Relaxed structures from a DFT study of the etch step *NiBr + *Br → NiBr2(g) (the Ni is an adatom, and takes Br from the terrace) on NiAl(110) with 1.1 Br per nm² on its terrace

They can include metastable forms and reference structures, such as a clean host or a free molecule. Learned potentials proposed many of the starting structures, and made any amorphous part.

A slab (32 Al, 2 Br and 33 Ni atoms), relaxed in r2SCAN+rVV10 with the first 32 atoms held:
67
Lattice="11.4299 0 0 -5.7149 8.0822 0 0 0 22.5" pbc="T T F"
Al 1.429 0 6
Al 4.286 0 6
Al 7.144 0 6
Al 10.001 0 6
Ni 0 2.021 6
Ni 2.857 2.021 6
Ni 5.715 2.021 6
Ni 8.572 2.021 6
Al -1.429 4.041 6
Al 1.429 4.041 6
Al 4.286 4.041 6
Al 7.144 4.041 6
Ni -2.857 6.062 6
Ni 0 6.062 6
Ni 2.857 6.062 6
Ni 5.715 6.062 6
Ni 0 0 8.021
Ni 2.857 0 8.021
Ni 5.715 0 8.021
Ni 8.572 0 8.021
Al -1.429 2.021 8.021
Al 1.429 2.021 8.021
Al 4.286 2.021 8.021
Al 7.144 2.021 8.021
Ni -2.857 4.041 8.021
Ni 0 4.041 8.021
Ni 2.858 4.041 8.021
Ni 5.715 4.041 8.021
Al -4.286 6.062 8.021
Al -1.429 6.062 8.021
Al 1.429 6.062 8.021
Al 4.286 6.062 8.021
Al 1.433 0.016 10.04
Ni 0.01 2.009 10.042
Ni 2.862 2.026 10.021
Ni 5.72 2.012 9.999
Ni 8.556 1.988 10.015
Al -1.459 4.037 9.991
Al 4.315 4.034 9.993
Al 7.146 4.036 10.003
Ni -2.864 6.067 9.986
Ni 5.726 6.083 10.031
Al -1.43 8.08 10.02
Al 1.426 8.062 10.05
Al 4.286 8.072 10.026
Al 1.428 4.035 10.101
Ni 0.002 6.042 10.061
Ni 2.849 6.052 10.096
Ni 2.877 0.02 11.929
Ni 3.054 4.025 11.948
Ni 5.765 4.031 11.921
Ni 8.524 4.036 11.923
Ni -0.201 4.061 11.947
Ni -0.035 8.061 11.93
Ni 0.029 0.048 11.956
Ni 8.56 0.002 11.961
Al 7.121 2.004 12.124
Al -1.466 2.073 12.056
Al 4.346 5.996 12.106
Al -4.252 6.067 12.098
Al -1.495 6.079 12.13
Al 4.321 2.002 12.151
Al 1.456 2.065 12.169
Al 1.391 6.036 12.242
Ni 1.424 4.033 13.592
Br 4.313 7.715 13.99
Br 1.176 5.886 14.889

A slab (32 Al, 2 Br and 33 Ni atoms), relaxed in r2SCAN+rVV10 with the first 32 atoms held:
67
Lattice="11.4299 0 0 -5.7149 8.0822 0 0 0 22.5" pbc="T T F"
Al 1.429 0 6
Al 4.286 0 6
Al 7.144 0 6
Al 10.001 0 6
Ni 0 2.021 6
Ni 2.857 2.021 6
Ni 5.715 2.021 6
Ni 8.572 2.021 6
Al -1.429 4.041 6
Al 1.429 4.041 6
Al 4.286 4.041 6
Al 7.144 4.041 6
Ni -2.857 6.062 6
Ni 0 6.062 6
Ni 2.857 6.062 6
Ni 5.715 6.062 6
Ni 0 0 8.021
Ni 2.857 0 8.021
Ni 5.715 0 8.021
Ni 8.572 0 8.021
Al -1.429 2.021 8.021
Al 1.429 2.021 8.021
Al 4.286 2.021 8.021
Al 7.144 2.021 8.021
Ni -2.857 4.041 8.021
Ni 0 4.041 8.021
Ni 2.858 4.041 8.021
Ni 5.715 4.041 8.021
Al -4.286 6.062 8.021
Al -1.429 6.062 8.021
Al 1.429 6.062 8.021
Al 4.286 6.062 8.021
Al 1.428 0.022 10.022
Al 4.286 0.008 10.05
Al 10.001 0.008 10.049
Ni 0.012 2.035 10.014
Ni 2.845 2.034 10.016
Ni 5.733 2.006 10.042
Ni 8.554 2.007 10.042
Al -1.45 4.048 9.989
Al 4.306 4.047 9.99
Al 7.143 4.058 10.008
Ni -2.871 6.08 10.003
Ni 5.727 6.08 10.003
Al 1.429 8.078 10.029
Al 1.429 4.041 10.097
Ni 0.001 6.071 10.061
Ni 2.857 6.07 10.058
Ni 0.038 0.045 11.936
Ni 2.819 0.045 11.936
Ni -2.875 4.07 11.916
Ni 5.733 4.07 11.916
Ni -0.213 4.066 11.966
Ni 3.068 4.065 11.968
Ni -0.001 8.05 11.973
Ni 2.858 8.05 11.974
Al -1.428 2.02 12.097
Al 4.285 2.021 12.1
Al 7.143 2.129 12.121
Al 1.431 5.969 12.113
Al -4.286 6.091 12.15
Al -1.5 6.108 12.137
Al 4.356 6.107 12.137
Al 1.43 2.093 12.167
Ni 1.423 4.133 13.598
Br 7.141 0.446 13.987
Br 1.328 5.096 15.564

A slab (32 Al, 2 Br and 33 Ni atoms), relaxed in r2SCAN+rVV10 with the first 32 atoms held:
67
Lattice="11.4299 0 0 -5.7149 8.0822 0 0 0 22.5" pbc="T T F"
Al 1.429 0 6
Al 4.286 0 6
Al 7.144 0 6
Al 10.001 0 6
Ni 0 2.021 6
Ni 2.857 2.021 6
Ni 5.715 2.021 6
Ni 8.572 2.021 6
Al -1.429 4.041 6
Al 1.429 4.041 6
Al 4.286 4.041 6
Al 7.144 4.041 6
Ni -2.857 6.062 6
Ni 0 6.062 6
Ni 2.857 6.062 6
Ni 5.715 6.062 6
Ni 0 0 8.021
Ni 2.857 0 8.021
Ni 5.715 0 8.021
Ni 8.572 0 8.021
Al -1.429 2.021 8.021
Al 1.429 2.021 8.021
Al 4.286 2.021 8.021
Al 7.144 2.021 8.021
Ni -2.857 4.041 8.021
Ni 0 4.041 8.021
Ni 2.858 4.041 8.021
Ni 5.715 4.041 8.021
Al -4.286 6.062 8.021
Al -1.429 6.062 8.021
Al 1.429 6.062 8.021
Al 4.286 6.062 8.021
Al 1.432 0.001 10.021
Al 4.287 0.028 10.047
Al 7.14 0.009 10.024
Ni 0.001 2.017 9.992
Ni 2.852 2.032 10.018
Ni 8.574 2.004 10.037
Al -1.423 4.045 10.002
Al 1.401 4.046 9.993
Al 7.174 4.055 9.991
Ni -2.841 6.076 9.996
Ni -0.021 6.097 10.012
Al 4.286 8.075 10.047
Ni 5.716 2.028 10.058
Al 4.278 4.047 10.095
Ni 2.872 6.069 10.079
Ni 5.705 6.052 10.062
Ni 2.839 0.029 11.931
Ni -0.045 4.04 11.925
Ni -2.801 4.053 11.917
Ni 5.897 4.085 11.933
Ni -5.688 8.07 11.928
Ni 5.701 0.003 11.967
Ni 2.661 4.038 11.953
Ni 2.861 8.049 11.954
Al -1.395 2.016 12.095
Al 1.393 2.01 12.147
Al 4.25 2.07 12.147
Al 7.176 2.115 12.113
Al 1.37 6.016 12.053
Al -4.224 6.089 12.13
Al -1.447 6.081 12.128
Al 4.301 6.049 12.275
Ni 4.292 4.005 13.598
Br 7.154 0.451 14.008
Br 4.322 5.886 14.891

A molecule (2 Br and 1 Ni atoms, net moment 2 μB), relaxed in r2SCAN+rVV10:
3
pbc="F F F"
Ni -0.001 -0.003 -0.006
Br -1.924 1.012 0.063
Br 1.926 -1.01 -0.057

A slab (32 Al, 2 Br and 33 Ni atoms), relaxed in r2SCAN+rVV10 with the first 32 atoms held:
67
Lattice="11.4299 0 0 -5.7149 8.0822 0 0 0 22.5" pbc="T T F"
Al 1.429 0 6
Al 4.286 0 6
Al 7.144 0 6
Al 10.001 0 6
Ni 0 2.021 6
Ni 2.857 2.021 6
Ni 5.715 2.021 6
Ni 8.572 2.021 6
Al -1.429 4.041 6
Al 1.429 4.041 6
Al 4.286 4.041 6
Al 7.144 4.041 6
Ni -2.857 6.062 6
Ni 0 6.062 6
Ni 2.857 6.062 6
Ni 5.715 6.062 6
Ni 0 0 8.021
Ni 2.857 0 8.021
Ni 5.715 0 8.021
Ni 8.572 0 8.021
Al -1.429 2.021 8.021
Al 1.429 2.021 8.021
Al 4.286 2.021 8.021
Al 7.144 2.021 8.021
Ni -2.857 4.041 8.021
Ni 0 4.041 8.021
Ni 2.858 4.041 8.021
Ni 5.715 4.041 8.021
Al -4.286 6.062 8.021
Al -1.429 6.062 8.021
Al 1.429 6.062 8.021
Al 4.286 6.062 8.021
Al 1.448 0.013 10.007
Al 4.268 0.013 10.007
Ni 0 2.02 9.991
Ni 5.715 2.021 9.991
Al -1.448 4.028 10.006
Al 7.162 4.028 10.006
Ni -2.857 6.062 10.012
Ni -0.033 6.062 10.001
Ni 2.857 6.061 10.034
Ni 5.748 6.062 10.001
Ni 8.572 1.984 10.06
Ni 2.858 2.057 10.06
Al 1.441 4.049 10.076
Al 4.274 4.049 10.076
Al 1.44 8.074 10.076
Al 4.274 8.075 10.076
Ni 0.095 0.01 11.91
Ni 2.858 0.026 11.935
Ni 5.62 0.009 11.91
Ni -0.095 4.032 11.909
Ni 5.81 4.032 11.91
Ni 8.572 4.015 11.935
Al 1.307 6.061 12.043
Al 4.408 6.062 12.044
Al -1.404 2.011 12.108
Al 1.403 2.03 12.107
Al 4.312 2.03 12.108
Al 7.118 2.011 12.108
Ni 2.857 4.078 12.136
Ni 2.857 8.045 12.136
Al -4.246 6.062 12.156
Al -1.469 6.062 12.156
Ni 2.857 6.061 13.768
Br 8.572 0.106 14.591
Br 2.858 3.934 14.59

A slab (32 Al, 2 Br and 33 Ni atoms), relaxed in r2SCAN+rVV10 with the first 32 atoms held:
67
Lattice="11.4299 0 0 -5.7149 8.0822 0 0 0 22.5" pbc="T T F"
Al 1.429 0 6
Al 4.286 0 6
Al 7.144 0 6
Al 10.001 0 6
Ni 0 2.021 6
Ni 2.857 2.021 6
Ni 5.715 2.021 6
Ni 8.572 2.021 6
Al -1.429 4.041 6
Al 1.429 4.041 6
Al 4.286 4.041 6
Al 7.144 4.041 6
Ni -2.857 6.062 6
Ni 0 6.062 6
Ni 2.857 6.062 6
Ni 5.715 6.062 6
Ni 0 0 8.021
Ni 2.857 0 8.021
Ni 5.715 0 8.021
Ni 8.572 0 8.021
Al -1.429 2.021 8.021
Al 1.429 2.021 8.021
Al 4.286 2.021 8.021
Al 7.144 2.021 8.021
Ni -2.857 4.041 8.021
Ni 0 4.041 8.021
Ni 2.858 4.041 8.021
Ni 5.715 4.041 8.021
Al -4.286 6.062 8.021
Al -1.429 6.062 8.021
Al 1.429 6.062 8.021
Al 4.286 6.062 8.021
Al 1.428 -0.001 10.025
Al 4.288 0.03 10.017
Al 7.144 -0.001 10.023
Ni -0.024 2 10.002
Ni 8.597 2 9.996
Al -1.429 4.041 9.992
Al 1.4 4.039 10.014
Al 7.172 4.042 10.015
Ni -2.833 6.082 10.001
Ni -0.025 6.081 9.996
Al 4.284 8.051 10.017
Ni 2.852 2.047 10.068
Ni 5.721 2.051 10.06
Ni 2.853 6.029 10.06
Ni 5.719 6.034 10.068
Al 4.286 4.04 10.153
Ni 5.687 0.049 11.935
Ni 2.89 0.05 11.933
Ni -2.771 4.04 11.906
Ni -0.086 4.041 11.905
Ni 2.886 8.032 11.936
Ni 5.682 8.03 11.934
Al 1.339 1.935 12.101
Al 7.233 1.941 12.085
Al 4.298 2.085 12.145
Ni 2.554 4.039 12.069
Ni 6.018 4.043 12.072
Al 4.275 5.993 12.148
Al -4.196 6.145 12.099
Al 1.341 6.141 12.084
Al 9.999 1.98 12.151
Al -1.427 6.101 12.151
Ni 4.285 4.034 13.69
Br 2.154 3.821 14.483
Br 6.414 4.222 14.49

A slab (32 Al, 2 Br and 33 Ni atoms), relaxed in r2SCAN+rVV10 with the first 32 atoms held:
67
Lattice="11.4299 0 0 -5.7149 8.0822 0 0 0 22.5" pbc="T T F"
Al 1.429 0 6
Al 4.286 0 6
Al 7.144 0 6
Al 10.001 0 6
Ni 0 2.021 6
Ni 2.857 2.021 6
Ni 5.715 2.021 6
Ni 8.572 2.021 6
Al -1.429 4.041 6
Al 1.429 4.041 6
Al 4.286 4.041 6
Al 7.144 4.041 6
Ni -2.857 6.062 6
Ni 0 6.062 6
Ni 2.857 6.062 6
Ni 5.715 6.062 6
Ni 0 0 8.021
Ni 2.857 0 8.021
Ni 5.715 0 8.021
Ni 8.572 0 8.021
Al -1.429 2.021 8.021
Al 1.429 2.021 8.021
Al 4.286 2.021 8.021
Al 7.144 2.021 8.021
Ni -2.857 4.041 8.021
Ni 0 4.041 8.021
Ni 2.858 4.041 8.021
Ni 5.715 4.041 8.021
Al -4.286 6.062 8.021
Al -1.429 6.062 8.021
Al 1.429 6.062 8.021
Al 4.286 6.062 8.021
Al 1.432 0.008 10.018
Al 4.282 0.022 10.026
Al 7.141 0.014 10.021
Ni -0.019 2.014 9.99
Ni 8.591 2.011 9.996
Al -1.437 4.048 10
Al 1.405 4.047 10.002
Al 7.18 4.045 9.986
Ni -2.848 6.08 10
Ni -0.007 6.072 10.015
Ni 5.725 6.06 10.01
Al 4.29 8.065 10.014
Ni 5.7 2.043 10.068
Ni 2.874 2.052 10.087
Al 4.276 4.056 10.148
Ni 2.844 6.058 10.078
Ni 2.859 0.033 11.924
Ni 5.707 0.046 11.92
Ni -0.08 4.047 11.893
Ni 5.955 4.033 11.949
Ni -2.812 4.053 11.921
Ni 2.877 8.074 11.909
Ni 5.711 8.065 11.916
Ni 2.578 4.031 12.021
Al 1.35 1.961 12.082
Al 7.215 2.001 12.127
Al 9.999 2.004 12.136
Al -4.246 6.091 12.148
Al -1.443 6.1 12.13
Al 4.346 6.053 12.138
Al 1.367 6.164 12.171
Al 4.303 2.07 12.289
Ni 4.303 4.149 13.583
Br 2.036 4.865 14.321
Br 4.558 2.122 14.798
